Relaxed surfaces of CdSr2F6 (I4/mmm)

Miller indices refer to the conventional cell with roughly a = 4.0 Å, c = 16.9 Å. A slab's termination, or an adsorbate's site, needn't be the most stable one. Unless it was free, the lattice is the bulk crystal's, which may come from another functional.

A (103) slab (4 Cd, 24 F and 8 Sr atoms), relaxed in r2SCAN+rVV10:
36
Lattice="3.9722 0 0 -1.9861 10.3666 0 0 0 26.8982" pbc="T T F"
F 1.986 5.787 7.675
F 0 2.062 7.796
F 0 9.372 7.841
Sr 1.986 3.388 8.494
Sr 0 6.984 8.515
Cd 1.986 10.341 8.69
F 0 4.611 9.31
F 1.986 1.087 9.423
F 1.986 8.146 9.434
F 1.986 3.482 10.954
F 0 7.015 10.985
F 1.986 10.256 11.038
Sr 1.986 1.12 11.825
Sr 0 4.692 11.804
Cd 1.986 8.062 11.824
F 0 2.351 12.617
F 0 9.113 12.615
F 1.986 5.893 12.651
F 1.986 7.991 14.247
F 1.986 1.166 14.281
F 0 4.771 14.284
Sr 0 2.398 15.073
Cd 1.986 5.822 15.074
Sr 0 9.192 15.094
F 0 0.035 15.944
F 1.986 3.628 15.861
F 0 6.87 15.913
F 0 2.43 17.475
F 1.986 5.738 17.464
F 0 9.273 17.589
Cd 1.986 3.543 18.209
Sr 0 0.129 18.404
Sr 0 6.901 18.383
F 1.986 1.455 19.103
F 0 4.512 19.057
F 1.986 8.097 19.224

A (101) slab (3 Cd, 18 F and 6 Sr atoms), relaxed in r2SCAN+rVV10:
27
Lattice="3.9722 0 0 -1.9861 8.7127 0 0 0 26.4064" pbc="T T F"
F 0 1.438 7.828
Sr 1.986 2.907 8.116
F 0 4.276 8.191
F 0 7.521 8.995
Cd 1.986 8.642 9.48
F 1.986 1.26 9.802
F 1.986 4.06 10.229
Sr 0 5.527 10.428
F 1.986 6.906 10.921
F 0 0.784 11.674
Sr 1.986 2.232 11.999
F 0 3.677 12.172
F 0 6.534 12.784
Cd 1.986 7.807 13.203
F 1.986 0.368 13.622
F 1.986 3.225 14.234
Sr 0 4.669 14.407
F 1.986 6.118 14.732
F 1.986 8.708 15.485
Sr 1.986 1.374 15.979
F 0 2.842 16.178
F 0 5.642 16.605
Cd 1.986 6.972 16.926
F 0 8.093 17.412
F 1.986 2.626 18.215
Sr 0 3.994 18.29
F 1.986 5.464 18.578

A (102) slab (6 Cd, 36 F and 12 Sr atoms), relaxed in r2SCAN+rVV10 with the first 24 atoms held:
54
Lattice="3.9722 0 0 0 18.7344 0 0 0 26.7469" pbc="T T F"
Sr 1.986 17.032 11.228
F 1.986 3.129 11.297
F 1.986 12.496 11.297
F 0 8.998 11.852
Cd 0 13.681 11.852
F 0 18.365 11.852
F 1.986 5.499 12.407
F 1.986 14.866 12.407
Sr 1.986 10.33 12.476
Sr 0 6.823 13.027
F 0 2.287 13.096
F 0 11.654 13.096
Cd 1.986 3.472 13.651
F 1.986 8.155 13.651
F 1.986 17.523 13.651
F 0 4.657 14.206
F 0 14.024 14.206
Sr 0 0.121 14.275
Sr 1.986 15.348 14.826
F 1.986 1.445 14.895
F 1.986 10.812 14.895
F 0 7.313 15.45
Cd 0 11.997 15.45
F 0 16.68 15.45
F 1.986 14.023 7.688
F 0 10.606 8.188
Cd 0 15.132 8.489
Sr 1.986 11.878 8.842
F 1.986 16.285 8.816
F 1.986 7.036 8.902
Sr 0 8.421 9.419
F 0 4.023 9.489
F 0 13.175 9.556
F 1.986 9.759 10.04
F 1.986 0.541 10.06
Cd 1.986 5.122 10.131
Sr 0 1.812 10.629
F 0 6.35 10.671
F 0 15.657 10.683
F 1.986 3.844 15.982
F 1.986 13.23 16.006
Sr 1.986 8.64 16.079
F 0 0.601 16.635
F 0 9.953 16.562
Sr 0 5.146 16.657
Cd 1.986 1.83 17.156
F 1.986 6.439 17.312
F 1.986 15.925 17.263
F 0 2.938 17.796
F 0 12.576 17.766
Sr 0 17.261 17.89
Sr 1.986 13.793 18.345
F 1.986 18.652 18.399
F 0 15.081 19.129
